Relaxed surfaces of PaC (Fm-3m)

Miller indices refer to the conventional cell with roughly a = 5.1 Å. A slab's termination, or an adsorbate's site, needn't be the most stable one. Unless it was free, the lattice is the bulk crystal's, which may come from another functional.

A (511) slab (30 C and 30 Pa atoms), relaxed in r2SCAN:
60
Lattice="7.1931 0 0 -1.7983 9.3442 0 0 0 30.1829" pbc="T T F"
C 3.599 1.273 8.206
Pa 1.81 2.549 8.364
Pa 5.379 2.555 8.372
C 3.58 4.135 8.903
C 0.024 4.22 8.923
Pa 1.796 5.906 9.282
Pa 5.4 5.904 9.284
C -0.032 7.471 9.874
C 3.629 7.457 9.874
Pa 1.798 9.306 10.115
Pa 5.395 9.313 10.198
C 1.783 1.717 10.586
C 5.407 1.717 10.589
Pa -0.001 3.446 11.24
Pa 3.597 3.457 11.265
C 1.806 5.245 11.513
C 5.388 5.247 11.523
Pa 0.004 6.923 12.221
Pa 3.593 6.926 12.225
C 1.795 8.677 12.537
C 5.397 8.677 12.484
Pa 1.8 1.036 13.116
Pa 5.392 1.035 13.117
C 0 2.741 13.679
C 3.596 2.738 13.673
Pa 1.795 4.5 14.121
Pa 5.398 4.502 14.121
C -0.003 6.212 14.662
C 3.599 6.208 14.666
Pa 1.798 7.96 15.091
Pa 5.395 7.96 15.091
C 1.796 0.368 15.517
C 5.398 0.363 15.521
Pa -0.003 2.074 16.062
Pa 3.6 2.075 16.062
C 1.799 3.837 16.51
C 5.395 3.834 16.504
Pa 0.003 5.54 17.066
Pa 3.595 5.539 17.067
C 1.801 7.243 17.646
C 5.393 7.243 17.699
Pa 0.004 8.993 17.958
Pa 3.593 8.997 17.962
C 0.007 1.329 18.66
C 3.589 1.331 18.67
Pa 1.798 3.119 18.918
Pa 5.396 3.13 18.943
C -0.013 4.859 19.594
C 3.612 4.859 19.597
Pa 5.395 6.606 19.984
Pa 1.798 6.614 20.068
C 3.628 8.449 20.309
C -0.032 8.463 20.309
Pa -0.005 0.671 20.899
Pa 3.599 0.67 20.901
C 1.814 2.441 21.28
C 5.371 2.356 21.26
Pa 0.016 4.02 21.811
Pa 3.585 4.026 21.819
C 1.796 5.302 21.977

A (310) slab (30 C and 30 Pa atoms), relaxed in r2SCAN:
60
Lattice="5.0863 0 0 0 16.0844 0 0 0 27.5633" pbc="T T F"
Pa 0 0.188 7.894
C 2.543 0.288 8.066
Pa 2.543 10.565 8.616
C 0 2.288 8.723
Pa 2.543 2.47 8.681
C 0 10.681 8.806
C 2.543 12.605 9.44
Pa 0 12.873 9.427
Pa 0 4.783 9.482
C 2.543 4.781 9.605
C 0 15.364 9.968
Pa 2.543 7.124 10.203
Pa 2.543 15.259 10.178
C 0 6.978 10.3
C 2.543 9.655 10.693
C 2.543 1.605 10.885
Pa 0 9.571 10.912
Pa 0 1.588 11.096
C 0 12.028 11.615
C 0 4.047 11.695
Pa 2.543 12.07 11.815
Pa 2.543 3.965 11.897
C 2.543 6.44 12.417
Pa 0 6.42 12.631
Pa 0 14.472 12.58
C 2.543 14.473 12.587
C 0 8.872 13.292
Pa 2.543 8.86 13.315
C 0 0.788 13.417
Pa 2.543 0.788 13.431
Pa 0 11.276 14.132
C 2.543 11.275 14.147
Pa 0 3.204 14.248
C 2.543 3.191 14.272
Pa 2.543 5.643 14.932
C 0 13.675 14.976
Pa 2.543 13.676 14.983
C 0 5.623 15.146
Pa 0 8.098 15.666
Pa 0 16.077 15.748
C 2.543 0.035 15.948
C 2.543 8.016 15.868
Pa 2.543 10.475 16.467
Pa 2.543 2.492 16.651
C 0 10.458 16.679
C 0 2.409 16.871
C 2.543 5.085 17.263
Pa 0 4.939 17.36
Pa 0 12.888 17.385
C 2.543 12.784 17.595
C 0 7.282 17.958
Pa 2.543 7.281 18.081
Pa 2.543 15.275 18.136
C 0 15.543 18.123
C 2.543 1.382 18.757
C 2.543 9.776 18.84
Pa 0 1.499 18.948
Pa 0 9.593 18.882
C 0 11.775 19.497
Pa 2.543 11.875 19.67

A (310) slab (15 C and 15 Pa atoms), relaxed in r2SCAN:
30
Lattice="5.0863 0 0 0 8.0422 0 0 0 26.7591" pbc="T T F"
Pa 0 0.138 7.857
C 2.543 0.254 8.021
Pa 2.543 2.455 8.62
C 0 2.25 8.683
Pa 0 4.752 9.446
C 2.543 4.675 9.537
C 0 7.243 9.931
Pa 2.543 7.175 10.133
C 2.543 1.614 10.84
Pa 0 1.575 11.054
C 0 4.022 11.661
Pa 2.543 3.999 11.842
C 2.543 6.446 12.522
Pa 0 6.434 12.564
C 0 0.804 13.38
Pa 2.543 0.804 13.38
Pa 0 3.217 14.195
C 2.543 3.204 14.237
Pa 2.543 5.652 14.917
C 0 5.629 15.098
Pa 0 0.034 15.705
C 2.543 8.037 15.919
Pa 2.543 2.476 16.626
C 0 2.408 16.828
C 2.543 4.975 17.222
Pa 0 4.899 17.313
Pa 2.543 7.196 18.139
C 0 7.401 18.076
C 2.543 1.354 18.738
Pa 0 1.47 18.902

A (511) slab (15 C and 15 Pa atoms), relaxed in r2SCAN with the first 12 atoms held:
30
Lattice="3.5966 0 0 -1.7983 9.3442 0 0 0 29.6935" pbc="T T F"
C 0 6.229 12.155
Pa 1.798 7.96 12.644
C 1.798 0.346 13.134
Pa 0 2.076 13.623
C 1.798 3.807 14.113
Pa 0 5.537 14.602
C 1.798 7.268 15.091
Pa 0 8.998 15.581
C 0 1.384 16.07
Pa 1.798 3.115 16.56
C 0 4.845 17.049
Pa 1.798 6.576 17.539
Pa 0 0.143 7.981
C 1.799 1.67 8.306
Pa 0 3.446 8.805
C 1.799 5.05 9.351
Pa 0 6.875 9.741
C 1.799 8.592 10.144
Pa 1.798 1.003 10.758
C 0 2.812 11.079
Pa 1.798 4.492 11.722
C 0 8.269 18.237
Pa 0 0.698 18.476
C 1.798 2.421 19.098
Pa 0 4.178 19.583
C 1.798 6.078 19.853
Pa 0 7.593 20.474
C 1.798 9.258 20.754
Pa 1.798 1.669 21.444
C 0 2.944 21.472

A (311) slab (20 C and 20 Pa atoms), relaxed in r2SCAN:
40
Lattice="3.5966 0 0 0 11.9285 0 0 0 30.8358" pbc="T T F"
C 0 1.511 8.298
Pa 1.798 2.773 8.535
Pa 0 8.717 8.72
C 1.798 10.047 9.325
C 0 4.343 9.521
Pa 0 11.923 9.957
Pa 1.798 5.948 10.074
C 1.798 1.631 10.73
C 0 7.609 10.736
Pa 0 3.232 11.639
Pa 1.798 9.197 11.66
C 1.798 4.917 12.208
C 0 10.901 12.263
Pa 1.798 0.53 13.1
Pa 0 6.516 13.121
C 0 2.126 13.935
C 1.798 8.099 13.967
Pa 1.798 3.804 14.647
Pa 0 9.774 14.642
C 0 5.42 15.406
C 1.798 11.388 15.429
Pa 0 1.075 16.189
Pa 1.798 7.034 16.194
C 1.798 2.754 16.901
C 0 8.709 16.869
Pa 0 4.35 17.736
Pa 1.798 10.292 17.715
C 1.798 5.908 18.573
C 0 11.891 18.628
Pa 1.798 1.648 19.197
Pa 0 7.611 19.176
C 0 3.248 20.106
C 1.798 9.199 20.1
Pa 0 10.86 20.762
Pa 1.798 4.885 20.879
C 1.798 0.537 21.315
C 0 6.761 21.511
Pa 1.798 8.092 22.116
Pa 0 2.107 22.301
C 1.798 3.369 22.538
